Relaxed point defects in Ga2S3 (C2/c)

Each is one defect in a periodic cell, named by the atoms that it adds and removes. Nearby atoms may have rearranged, and its site needn't be the most stable one. Unless it was free, the lattice is the bulk crystal's, which may come from another functional.

S in place of one Ga atom (Ga23S37, charge +2, atomic moments summing to 0.7 μB), loosely relaxed in r2SCAN:
60
Lattice="11.0235 0 -0.0286 5.5117 -9.753 -0.0143 1.2149 0 -12.6683" pbc="T T T"
Ga 2.714 -1.181 -11.985
Ga 13.727 -7.586 -11.721
Ga 8.262 -4.267 -11.724
S 8.179 -8.577 -11.628
S 10.327 -5.288 -11.395
S 4.747 -2.161 -11.384
S 11.912 -8.76 -11.261
S 15.758 -8.669 -11.214
S 6.531 -5.502 -11.111
S 12.048 -2.279 -11.133
S 13.804 -5.46 -10.873
S 8.263 -2.149 -10.858
Ga 10.321 -7.386 -10.586
Ga 4.775 -4.296 -10.532
Ga 10.298 -1.099 -10.477
S 7.533 -9.194 -8.605
Ga 13.485 -5.378 -8.556
Ga 7.907 -2.133 -8.545
S 9.948 -7.475 -8.371
S 4.486 -4.275 -8.2
S 9.95 -1.06 -8.161
S 11.764 -4.134 -7.989
S 6.202 -0.857 -7.954
S 13.531 -7.523 -7.709
S 7.96 -4.254 -7.703
S 6.534 -7.801 -7.578
Ga 9.998 -5.384 -7.505
S 2.373 -1.164 -7.491
Ga 15.459 -8.71 -7.306
Ga 4.574 -2.169 -7.312
Ga 13.136 -7.596 -5.381
Ga 7.702 -4.322 -5.378
S 9.731 -5.418 -5.146
Ga 2.147 -1.098 -5.1
S 15.179 -8.67 -5
S 4.19 -2.204 -4.998
S 11.4 -8.834 -4.854
S 5.956 -5.596 -4.862
S 11.403 -2.336 -4.774
S 13.223 -5.464 -4.529
S 7.717 -2.191 -4.489
S 7.705 -8.67 -4.393
Ga 9.766 -7.501 -4.251
Ga 4.233 -4.381 -4.213
Ga 9.715 -1.061 -4.185
Ga 12.999 -5.385 -2.201
Ga 7.452 -2.103 -2.173
Ga 7.825 -8.8 -2.111
S 9.64 -7.42 -1.893
S 4.043 -4.371 -1.868
S 9.5 -0.974 -1.83
S 11.314 -4.123 -1.566
S 2.035 -1.234 -1.58
S 5.738 -0.898 -1.525
S 7.462 -4.246 -1.374
S 13.088 -7.534 -1.347
Ga 9.513 -5.275 -1.025
Ga 4.071 -2.239 -0.998
Ga 14.979 -8.706 -0.792
S 6.215 -7.78 -0.733

Ga in place of one S atom (Ga25S35, charge +1), relaxed in r2SCAN:
60
Lattice="11.0235 0 -0.0286 5.5117 -9.753 -0.0143 1.2149 0 -12.6683" pbc="T T T"
Ga 13.863 -7.648 -11.702
Ga 2.83 -1.16 -11.723
S 15.913 -8.716 -11.46
S 10.734 -5.633 -11.434
Ga 8.684 -4.629 -11.364
S 4.829 -2.287 -11.338
S 12.109 -2.34 -11.131
S 12.252 -8.989 -11.027
S 8.442 -8.747 -10.91
S 13.886 -5.499 -10.858
S 8.444 -2.336 -10.87
Ga 10.52 -7.729 -10.569
Ga 10.389 -1.087 -10.582
Ga 4.805 -4.382 -10.306
Ga 6.904 -5.467 -9.834
Ga 8.107 -8.687 -8.617
Ga 13.339 -5.296 -8.585
Ga 7.97 -2.03 -8.63
S 10.049 -7.509 -8.258
S 9.992 -0.877 -8.28
S 6.37 -7.3 -8.181
S 11.569 -4.079 -8.143
S 4.258 -4.194 -8.008
S 6.243 -0.881 -7.905
S 7.917 -4.241 -7.781
S 13.448 -7.435 -7.743
S 2.449 -0.987 -7.671
Ga 15.475 -8.476 -7.529
Ga 9.969 -5.387 -7.432
Ga 4.481 -2.058 -7.275
Ga 13.168 -7.572 -5.406
Ga 7.593 -4.416 -5.335
Ga 2.101 -1.088 -5.326
S 15.205 -8.691 -5.199
S 9.64 -5.473 -5.136
S 4.152 -2.131 -4.96
S 11.38 -2.34 -4.9
S 11.449 -8.829 -4.838
S 5.845 -5.614 -4.823
S 13.191 -5.453 -4.554
S 7.657 -8.709 -4.534
S 7.679 -2.323 -4.443
Ga 9.702 -7.622 -4.264
Ga 9.671 -1.096 -4.289
Ga 4.167 -4.309 -4.204
Ga 7.399 -8.657 -2.191
Ga 12.884 -5.385 -2.219
Ga 7.43 -2.255 -2.072
S 9.411 -0.993 -1.961
S 9.427 -7.555 -1.948
S 3.89 -4.291 -1.871
S 11.13 -4.14 -1.763
S 5.692 -7.399 -1.576
S 5.724 -0.96 -1.571
S 12.911 -7.522 -1.364
S 1.958 -1.056 -1.359
Ga 14.95 -8.627 -1.124
Ga 9.487 -5.436 -1.1
S 7.436 -4.371 -1.107
Ga 3.983 -2.171 -0.99

Ga in place of one S atom (Ga25S35, charge +3), loosely relaxed in r2SCAN:
60
Lattice="11.0235 0 -0.0286 5.5117 -9.753 -0.0143 1.2149 0 -12.6683" pbc="T T T"
Ga 13.464 -2.312 -12.652
Ga 13.49 -7.603 -11.736
Ga 8.377 -4.288 -11.707
S 4.523 -2.489 -11.577
Ga 7.612 -8.141 -11.429
S 11.692 -8.823 -11.272
S 15.582 -8.597 -11.343
S 10.378 -5.357 -11.288
S 12.509 -0.975 -11.073
S 6.715 -5.622 -11.003
S 13.766 -5.508 -10.838
S 8.396 -2.186 -10.832
Ga 9.99 -7.54 -10.592
Ga 4.81 -4.509 -10.526
Ga 10.308 -0.958 -10.443
Ga 13.496 -5.392 -8.494
Ga 8.02 -2.149 -8.476
S 6.259 -7.472 -8.153
S 10.011 -7.5 -8.22
S 4.499 -4.278 -8.225
S 10.037 -1.007 -8.162
S 11.78 -4.107 -8.014
S 6.268 -0.905 -8.022
Ga 8.08 -8.577 -7.787
S 13.515 -7.527 -7.667
S 8.014 -4.281 -7.657
S 2.524 -1.033 -7.552
Ga 10.06 -5.317 -7.361
Ga 15.538 -8.609 -7.346
Ga 4.592 -2.141 -7.323
Ga 13.178 -7.614 -5.337
Ga 7.706 -4.373 -5.328
Ga 2.196 -1.218 -5.204
S 15.25 -8.676 -5.03
S 9.758 -5.444 -5.036
S 4.257 -2.263 -4.991
S 11.396 -2.395 -4.861
S 11.447 -8.867 -4.804
S 6.007 -5.672 -4.789
S 7.737 -8.74 -4.494
S 13.236 -5.461 -4.472
S 7.72 -2.221 -4.503
Ga 9.741 -1.09 -4.266
Ga 9.777 -7.575 -4.218
Ga 4.291 -4.421 -4.23
Ga 7.561 -8.716 -2.174
Ga 13.109 -5.359 -2.156
Ga 7.502 -2.143 -2.2
S 9.502 -7.454 -1.872
S 4.129 -4.369 -1.873
S 9.508 -0.994 -1.88
S 2.168 -1.229 -1.793
S 12.87 -7.5 -1.385
S 11.347 -4.056 -1.385
S 5.885 -0.907 -1.382
S 7.495 -4.29 -1.348
S 5.856 -7.672 -1.068
Ga 4.162 -2.212 -1.072
Ga 14.808 -8.694 -0.962
Ga 9.475 -5.363 -0.906

Ga in place of one S atom (Ga25S35, charge -1), relaxed in r2SCAN:
60
Lattice="11.0235 0 -0.0286 5.5117 -9.753 -0.0143 1.2149 0 -12.6683" pbc="T T T"
Ga 2.606 -1.245 -11.937
Ga 13.837 -7.637 -11.669
Ga 8.415 -4.337 -11.633
S 10.489 -5.328 -11.358
S 11.872 -2.508 -11.386
S 4.741 -2.279 -11.373
S 15.839 -8.772 -11.29
Ga 8.234 -8.717 -11.336
S 12.134 -8.778 -10.995
S 6.694 -5.566 -10.957
S 13.94 -5.503 -10.853
Ga 10.251 -7.549 -10.766
S 8.278 -2.219 -10.801
Ga 4.903 -4.354 -10.461
Ga 10.346 -1.198 -10.509
Ga 7.677 -8.444 -8.932
Ga 13.475 -5.365 -8.557
Ga 7.973 -2.111 -8.479
S 9.833 -7.46 -8.392
S 4.449 -4.205 -8.164
S 9.997 -0.982 -8.192
S 11.743 -4.139 -7.979
S 6.267 -0.871 -7.881
S 13.422 -7.504 -7.696
S 6.195 -7.321 -7.687
S 7.993 -4.237 -7.642
S 2.53 -0.857 -7.648
Ga 10.016 -5.431 -7.472
Ga 15.472 -8.575 -7.396
Ga 4.461 -2.04 -7.362
Ga 13.115 -7.587 -5.384
Ga 2.12 -1.038 -5.402
Ga 7.709 -4.355 -5.336
S 9.726 -5.46 -5.094
S 15.139 -8.673 -5.048
S 4.144 -2.182 -5.014
S 11.387 -2.276 -4.905
S 11.399 -8.818 -4.768
S 5.984 -5.56 -4.672
S 13.253 -5.464 -4.517
S 7.709 -2.228 -4.46
S 7.652 -8.689 -4.403
Ga 9.683 -7.556 -4.206
Ga 4.241 -4.309 -4.184
Ga 9.699 -1.051 -4.239
Ga 13.005 -5.436 -2.195
Ga 7.628 -8.851 -2.093
Ga 7.465 -2.156 -2.139
S 9.529 -7.513 -1.857
S 9.484 -0.989 -1.897
S 4.025 -4.387 -1.838
S 11.254 -4.204 -1.695
S 2.025 -1.324 -1.62
S 5.755 -0.961 -1.464
S 13.076 -7.566 -1.331
S 7.481 -4.288 -1.306
Ga 9.517 -5.367 -0.985
Ga 4.029 -2.253 -0.962
Ga 15.046 -8.7 -0.887
S 6.079 -7.737 -0.841

Ga in place of one S atom (Ga25S35, charge -3), loosely relaxed in r2SCAN:
60
Lattice="11.0235 0 -0.0286 5.5117 -9.753 -0.0143 1.2149 0 -12.6683" pbc="T T T"
Ga 6.097 -6.008 -11.902
Ga 8.163 -4.64 -11.81
Ga 2.652 -1.005 -11.742
Ga 13.836 -7.553 -11.636
S 15.863 -8.685 -11.4
S 10.398 -5.506 -11.421
S 11.986 -2.27 -11.174
S 12.147 -8.883 -11.08
S 4.62 -1.946 -11.121
S 8.3 -8.577 -10.943
S 8.295 -2.39 -10.88
S 13.708 -5.468 -10.776
Ga 10.18 -1.102 -10.651
Ga 10.413 -7.614 -10.605
Ga 4.927 -4.326 -10.481
Ga 7.964 -8.609 -8.633
Ga 7.966 -2.196 -8.615
Ga 13.544 -5.325 -8.496
S 10.018 -7.54 -8.267
S 9.939 -0.989 -8.27
S 6.182 -7.417 -8.109
S 4.478 -4.217 -8.085
S 11.788 -4.102 -7.953
S 6.314 -0.934 -7.881
S 8.072 -4.35 -7.768
S 2.473 -0.97 -7.782
S 13.544 -7.403 -7.514
Ga 15.51 -8.653 -7.386
Ga 10.104 -5.404 -7.446
Ga 4.507 -2.081 -7.325
Ga 7.816 -4.435 -5.435
Ga 2.147 -1.083 -5.427
Ga 13.418 -7.416 -5.158
S 15.314 -8.744 -5.052
S 6.087 -5.726 -5.072
S 9.881 -5.49 -5.106
S 4.104 -2.141 -5.091
S 11.403 -2.253 -4.843
S 7.824 -8.696 -4.598
S 11.699 -8.714 -4.629
S 7.751 -2.304 -4.619
Ga 9.847 -7.606 -4.199
S 13.715 -5.348 -4.207
Ga 9.689 -1.092 -4.021
Ga 4.851 -4.321 -3.834
Ga 6.382 -2.785 -2.759
Ga 7.422 -8.672 -2.283
Ga 13.058 -5.356 -1.969
S 9.448 -7.569 -1.904
S 11.21 -4.183 -1.753
S 9.281 -0.974 -1.829
S 5.689 -7.422 -1.667
S 5.711 -1.113 -1.464
S 7.609 -4.286 -1.395
S 1.882 -1.043 -1.392
S 12.902 -7.52 -1.298
Ga 14.958 -8.665 -1.09
Ga 9.521 -5.408 -1.061
S 3.886 -4.381 -1.044
Ga 3.887 -2.092 -0.693

Ga in place of one S atom (Ga25S35, charge +2, atomic moments summing to 0.6 μB), loosely relaxed in r2SCAN:
60
Lattice="11.0235 0 -0.0286 5.5117 -9.753 -0.0143 1.2149 0 -12.6683" pbc="T T T"
Ga 13.387 -2.446 -12.565
Ga 13.524 -7.601 -11.749
Ga 8.419 -4.282 -11.705
S 4.555 -2.473 -11.543
S 15.572 -8.59 -11.329
Ga 7.593 -8.202 -11.318
S 10.435 -5.329 -11.32
S 11.778 -8.817 -11.221
S 12.504 -0.965 -11.097
S 6.754 -5.59 -10.978
S 13.804 -5.496 -10.853
S 8.417 -2.171 -10.834
Ga 9.987 -7.565 -10.719
Ga 4.861 -4.486 -10.535
Ga 10.336 -0.947 -10.456
Ga 13.5 -5.393 -8.524
Ga 8.032 -2.13 -8.49
S 10.009 -7.479 -8.266
S 4.494 -4.269 -8.228
S 10.048 -0.984 -8.168
S 6.242 -7.393 -8.022
S 11.782 -4.119 -8.016
S 6.269 -0.901 -8.023
Ga 8.076 -8.523 -7.855
S 13.52 -7.534 -7.681
S 8.024 -4.258 -7.653
S 2.531 -0.987 -7.568
Ga 10.057 -5.334 -7.376
Ga 15.543 -8.602 -7.309
Ga 4.578 -2.133 -7.347
Ga 13.164 -7.611 -5.359
Ga 7.718 -4.359 -5.328
Ga 2.195 -1.197 -5.222
S 15.227 -8.665 -4.995
S 9.755 -5.452 -5.039
S 4.25 -2.262 -5.013
S 11.393 -2.371 -4.873
S 11.431 -8.857 -4.812
S 6.028 -5.656 -4.756
S 7.714 -8.75 -4.46
S 13.247 -5.457 -4.53
S 7.728 -2.213 -4.496
Ga 9.747 -7.584 -4.208
Ga 4.298 -4.415 -4.226
Ga 9.742 -1.081 -4.226
Ga 13.084 -5.399 -2.216
Ga 7.479 -2.136 -2.191
Ga 7.543 -8.768 -2.119
S 9.486 -7.482 -1.866
S 4.097 -4.387 -1.882
S 9.492 -1.001 -1.856
S 2.097 -1.276 -1.724
S 11.322 -4.123 -1.497
S 12.893 -7.525 -1.41
S 7.484 -4.284 -1.36
S 5.822 -0.918 -1.434
Ga 4.109 -2.226 -1.052
S 5.885 -7.686 -1.01
Ga 14.846 -8.681 -0.935
Ga 9.472 -5.373 -0.94

Ga in place of one S atom (Ga25S35, charge -2, atomic moments summing to 0.6 μB), relaxed in r2SCAN:
60
Lattice="11.0235 0 -0.0286 5.5117 -9.753 -0.0143 1.2149 0 -12.6683" pbc="T T T"
Ga 2.612 -1.259 -11.901
Ga 13.881 -7.631 -11.706
Ga 8.439 -4.383 -11.631
S 15.881 -8.749 -11.501
S 10.51 -5.386 -11.379
S 4.758 -2.293 -11.358
Ga 8.308 -8.74 -11.31
S 11.881 -2.508 -11.335
S 12.26 -8.783 -10.854
S 6.714 -5.577 -10.901
S 13.97 -5.5 -10.827
S 8.296 -2.246 -10.838
Ga 10.336 -7.622 -10.716
Ga 10.334 -1.109 -10.631
Ga 4.924 -4.356 -10.436
Ga 7.675 -8.415 -8.943
Ga 13.49 -5.377 -8.545
Ga 7.995 -2.105 -8.518
S 9.839 -7.452 -8.354
S 10 -0.95 -8.283
S 4.458 -4.207 -8.136
S 11.756 -4.145 -7.975
S 6.269 -0.9 -7.886
S 13.431 -7.5 -7.659
S 8.005 -4.229 -7.658
S 6.196 -7.343 -7.644
S 2.555 -0.834 -7.625
Ga 10.024 -5.423 -7.458
Ga 15.465 -8.598 -7.372
Ga 4.459 -2.05 -7.327
Ga 7.666 -4.357 -5.358
Ga 2.105 -1.02 -5.385
Ga 13.128 -7.592 -5.347
S 9.69 -5.457 -5.092
S 15.125 -8.717 -5.031
S 11.354 -2.265 -4.981
S 4.118 -2.189 -4.983
S 11.38 -8.825 -4.819
S 5.94 -5.559 -4.672
S 13.207 -5.46 -4.509
S 7.663 -2.251 -4.483
S 7.649 -8.69 -4.35
Ga 9.683 -7.561 -4.214
Ga 9.671 -1.106 -4.175
Ga 4.192 -4.321 -4.148
Ga 12.863 -5.386 -2.178
Ga 7.478 -2.212 -2.139
Ga 7.703 -8.819 -2.015
S 9.618 -7.514 -1.876
S 9.456 -1.066 -1.891
S 3.939 -4.408 -1.812
S 11.127 -4.102 -1.784
S 2.034 -1.308 -1.599
S 5.754 -1.008 -1.478
S 12.834 -7.47 -1.339
S 7.425 -4.351 -1.308
Ga 15.09 -8.484 -1.242
Ga 9.496 -5.375 -1.012
Ga 4.021 -2.27 -0.951
S 6.312 -7.696 -0.668
